Relaxed structures: Pm-3n W(100) on Fm-3m Au(111)

3 cells of W(100) on 10 of Au(111), with [010] along [1-21]; the film is strained by +0.0% and −3.8% in the plane and +1.3% along its normal. The learned potential PET-MAD placed the film on the substrate, for up to three pairs of terminations. DFT then relaxed up to 6 Å on each side of the interface, with the rest of the substrate held and the rest of the film rigid, and the same atoms of each slab alone.

The interface (Au50W60), relaxed in r2SCAN+rVV10:
110
Lattice="0 5.0357 0 -14.5368 0 0 0 0 38.4" pbc="T T F"
Au -14.535 1.676 7.638
Au -11.628 1.676 7.638
Au -8.721 1.676 7.638
Au -5.813 1.676 7.638
Au -2.906 1.676 7.638
Au -13.082 4.194 7.638
Au -10.174 4.194 7.638
Au -7.267 4.194 7.638
Au -4.36 4.194 7.638
Au -1.452 4.194 7.638
Au -13.083 2.514 10.066
Au -10.176 2.514 10.066
Au -7.268 2.514 10.066
Au -4.361 2.514 10.066
Au -1.454 2.514 10.066
Au -11.629 5.032 10.066
Au -8.722 5.032 10.066
Au -5.814 5.032 10.066
Au -2.907 5.032 10.066
Au 0 5.032 10.066
Au -13.083 0.839 12.437
Au -10.176 0.839 12.437
Au -7.268 0.839 12.437
Au -4.361 0.839 12.437
Au -1.454 0.839 12.437
Au -11.629 3.357 12.437
Au -8.722 3.357 12.437
Au -5.815 3.357 12.437
Au -2.907 3.357 12.437
Au 0 3.357 12.437
Au -11.632 1.637 14.808
Au -2.896 1.64 14.813
Au -8.69 1.697 14.757
Au -5.841 1.698 14.76
Au 0 1.7 14.76
Au -13.06 4.196 14.834
Au -10.194 4.192 14.805
Au -7.265 4.173 14.825
Au -4.337 4.191 14.805
Au -1.47 4.194 14.837
Au -14.526 0.081 17.111
Au -8.729 0.092 17.082
Au -5.801 0.09 17.085
Au -10.14 2.474 17.081
Au -4.387 2.475 17.086
Au -13.034 2.503 17.166
Au -1.498 2.516 17.193
Au -2.833 4.904 17.448
Au -11.686 4.88 17.478
Au -7.258 2.827 17.637
W -14.498 3.641 19.381
W -9.643 3.841 19.389
W -4.821 3.858 19.39
W -1.179 1.15 19.545
W -13.285 1.154 19.543
W -10.86 1.343 19.572
W -8.45 1.289 19.57
W -6.012 1.305 19.567
W -3.601 1.354 19.572
W -12.075 3.766 20.487
W -7.231 3.828 20.517
W -2.388 3.77 20.484
W -14.5 2.512 21.948
W -9.654 0.013 21.965
W -4.807 0.016 21.963
W -12.078 1.257 21.984
W -7.231 1.293 21.99
W -2.383 1.259 21.984
W -9.657 2.551 21.972
W -4.805 2.555 21.973
W -14.499 5.009 21.961
W -12.078 3.779 23.142
W -2.384 3.781 23.141
W -7.231 3.801 23.155
W -13.287 1.268 24.493
W -10.864 1.269 24.494
W -8.441 1.268 24.493
W -6.019 1.269 24.494
W -3.595 1.268 24.493
W -1.173 1.269 24.494
W -14.5 3.787 24.494
W -9.654 3.787 24.494
W -4.809 3.787 24.494
W -12.075 3.787 25.749
W -7.229 3.787 25.749
W -2.383 3.787 25.749
W -14.497 0.002 27.046
W -9.652 0.002 27.046
W -4.806 0.002 27.046
W -12.075 1.27 27.031
W -7.229 1.27 27.031
W -2.383 1.27 27.031
W -14.498 2.535 27.047
W -9.653 2.535 27.047
W -4.807 2.535 27.047
W -12.074 3.786 28.305
W -7.228 3.786 28.305
W -2.382 3.786 28.305
W -13.289 1.271 29.513
W -10.85 1.269 29.511
W -8.443 1.271 29.513
W -6.004 1.269 29.511
W -3.597 1.271 29.513
W -1.159 1.269 29.511
W -14.493 3.789 29.729
W -9.648 3.789 29.729
W -4.802 3.789 29.729
W -12.068 3.785 30.719
W -7.223 3.785 30.719
W -2.377 3.785 30.719

The strained slab of Pm-3n W(100) alone (W60), relaxed in r2SCAN+rVV10:
60
Lattice="0 5.0357 0 -14.5368 0 0 0 0 25.6" pbc="T T F"
W -14.495 3.817 7.166
W -9.65 3.817 7.166
W -4.804 3.817 7.166
W -13.29 1.3 7.312
W -10.853 1.3 7.312
W -8.445 1.3 7.312
W -6.008 1.3 7.312
W -3.599 1.3 7.312
W -1.162 1.3 7.312
W -12.073 3.817 8.202
W -7.228 3.817 8.202
W -2.382 3.817 8.202
W -14.495 0.028 9.684
W -9.65 0.028 9.684
W -4.804 0.028 9.684
W -12.073 1.299 9.715
W -7.227 1.299 9.715
W -2.382 1.299 9.715
W -14.496 2.571 9.684
W -9.65 2.571 9.684
W -4.805 2.571 9.684
W -12.073 3.817 10.883
W -7.228 3.817 10.883
W -2.382 3.817 10.883
W -13.283 1.299 12.214
W -10.861 1.3 12.215
W -8.437 1.299 12.214
W -6.015 1.3 12.215
W -3.592 1.299 12.214
W -1.17 1.3 12.215
W -14.496 3.817 12.214
W -9.651 3.817 12.214
W -4.805 3.817 12.214
W -12.071 3.817 13.469
W -7.225 3.817 13.469
W -2.38 3.817 13.469
W -14.493 0.033 14.767
W -9.648 0.033 14.767
W -4.802 0.033 14.767
W -12.071 1.301 14.751
W -7.225 1.301 14.751
W -2.38 1.301 14.751
W -14.495 2.566 14.768
W -9.649 2.566 14.768
W -4.803 2.566 14.768
W -12.07 3.817 16.026
W -7.224 3.817 16.026
W -2.379 3.817 16.026
W -13.285 1.302 17.233
W -10.846 1.299 17.231
W -8.439 1.302 17.233
W -6.001 1.299 17.231
W -3.594 1.302 17.233
W -1.155 1.299 17.231
W -14.49 3.82 17.449
W -9.644 3.82 17.449
W -4.798 3.82 17.449
W -12.065 3.816 18.439
W -7.219 3.816 18.439
W -2.373 3.816 18.439

The interface (Au50W60), relaxed in r2SCAN+rVV10:
110
Lattice="0 5.0357 0 -14.5368 0 0 0 0 36" pbc="T T F"
Au -14.535 1.676 6.556
Au -11.628 1.676 6.556
Au -8.721 1.676 6.556
Au -5.813 1.676 6.556
Au -2.906 1.676 6.556
Au -13.082 4.194 6.556
Au -10.174 4.194 6.556
Au -7.267 4.194 6.556
Au -4.36 4.194 6.556
Au -1.452 4.194 6.556
Au -13.083 2.514 8.984
Au -10.176 2.514 8.984
Au -7.268 2.514 8.984
Au -4.361 2.514 8.984
Au -1.454 2.514 8.984
Au -11.629 5.032 8.984
Au -8.722 5.032 8.984
Au -5.814 5.032 8.984
Au -2.907 5.032 8.984
Au 0 5.032 8.984
Au -13.083 0.839 11.355
Au -10.176 0.839 11.355
Au -7.268 0.839 11.355
Au -4.361 0.839 11.355
Au -1.454 0.839 11.355
Au -11.629 3.357 11.355
Au -8.722 3.357 11.355
Au -5.815 3.357 11.355
Au -2.907 3.357 11.355
Au 0 3.357 11.355
Au -14.084 1.886 13.673
Au -9.298 1.897 13.652
Au -10.671 4.413 13.731
Au -1.099 4.415 13.75
Au -5.852 0.768 13.836
Au -2.213 1.932 13.836
Au -4.479 3.215 13.758
Au -7.129 3.338 13.777
Au -11.679 1.963 14.791
Au -13.174 4.493 15.012
Au -8.404 0.046 15.344
Au -3.455 0.076 15.313
Au -13.802 2.092 16.497
Au -7.332 2.503 16.503
Au -4.646 2.5 16.567
Au -10.889 4.626 16.595
Au -0.954 4.66 16.581
Au -5.938 5.008 16.651
Au -2 2.158 16.767
Au -9.978 2.114 16.904
W -13.176 4.659 18.006
W -8.398 4.775 18.048
W -3.449 4.773 18.021
W -13.175 2.181 19.135
W -3.499 2.246 19.136
W -8.342 2.244 19.151
W -5.925 3.558 19.22
W -10.784 0.914 19.317
W -1.062 0.926 19.262
W -5.924 1.016 19.275
W -10.782 3.469 19.303
W -1.062 3.479 19.26
W -13.19 4.72 20.51
W -8.341 4.755 20.514
W -3.498 4.758 20.495
W -14.397 2.215 21.736
W -7.131 2.236 21.74
W -4.703 2.238 21.736
W -2.29 2.232 21.742
W -11.979 2.214 21.753
W -9.547 2.23 21.761
W -10.763 4.737 21.8
W -1.078 4.739 21.773
W -5.917 4.754 21.767
W -13.19 4.74 23.058
W -8.336 4.749 23.059
W -3.498 4.75 23.05
W -10.763 0.97 24.306
W -5.917 0.97 24.306
W -1.072 0.97 24.306
W -13.186 2.229 24.307
W -8.341 2.229 24.307
W -3.495 2.229 24.307
W -10.765 3.489 24.307
W -5.919 3.489 24.307
W -1.073 3.489 24.307
W -13.186 4.746 25.606
W -8.341 4.746 25.606
W -3.495 4.746 25.606
W -14.389 2.227 26.823
W -11.979 2.229 26.823
W -9.543 2.227 26.823
W -7.133 2.229 26.823
W -4.697 2.227 26.823
W -2.287 2.229 26.823
W -10.761 4.747 26.802
W -5.915 4.747 26.802
W -1.07 4.747 26.802
W -13.181 4.741 28.274
W -8.335 4.741 28.274
W -3.489 4.741 28.274
W -10.758 0.969 29.187
W -5.912 0.969 29.187
W -1.066 0.969 29.187
W -10.755 3.486 29.193
W -5.909 3.486 29.193
W -1.063 3.486 29.193
W -13.178 2.233 29.348
W -8.333 2.233 29.348
W -3.487 2.233 29.348

The strained slab of Pm-3n W(100) alone (W60), relaxed in r2SCAN+rVV10:
60
Lattice="0 5.0357 0 -14.5368 0 0 0 0 25.6" pbc="T T F"
W -13.225 4.727 7.184
W -8.379 4.727 7.184
W -3.534 4.726 7.185
W -13.225 2.209 8.192
W -8.38 2.209 8.192
W -3.534 2.208 8.192
W -10.802 0.934 8.344
W -5.957 0.935 8.344
W -1.111 0.934 8.344
W -10.802 3.483 8.344
W -5.957 3.483 8.344
W -1.111 3.482 8.344
W -13.225 4.726 9.585
W -8.38 4.726 9.585
W -3.534 4.726 9.585
W -14.435 2.208 10.812
W -12.015 2.208 10.812
W -9.589 2.208 10.812
W -7.17 2.208 10.812
W -4.744 2.208 10.812
W -2.324 2.208 10.812
W -10.802 4.726 10.873
W -5.957 4.726 10.873
W -1.111 4.726 10.873
W -13.225 4.726 12.16
W -8.38 4.726 12.159
W -3.534 4.726 12.16
W -10.801 0.949 13.389
W -5.956 0.949 13.389
W -1.11 0.949 13.389
W -13.225 2.208 13.389
W -8.379 2.208 13.389
W -3.534 2.208 13.389
W -10.803 3.468 13.39
W -5.957 3.468 13.39
W -1.112 3.468 13.39
W -13.225 4.725 14.688
W -8.379 4.725 14.688
W -3.534 4.725 14.688
W -14.427 2.205 15.905
W -12.017 2.207 15.906
W -9.582 2.205 15.905
W -7.171 2.207 15.906
W -4.736 2.205 15.905
W -2.326 2.207 15.906
W -10.799 4.726 15.885
W -5.954 4.726 15.885
W -1.108 4.726 15.885
W -13.219 4.72 17.356
W -8.373 4.72 17.356
W -3.528 4.72 17.356
W -10.796 0.948 18.27
W -5.95 0.948 18.27
W -1.105 0.948 18.27
W -10.793 3.465 18.276
W -5.947 3.465 18.276
W -1.102 3.465 18.276
W -13.217 2.212 18.431
W -8.371 2.212 18.431
W -3.526 2.212 18.431
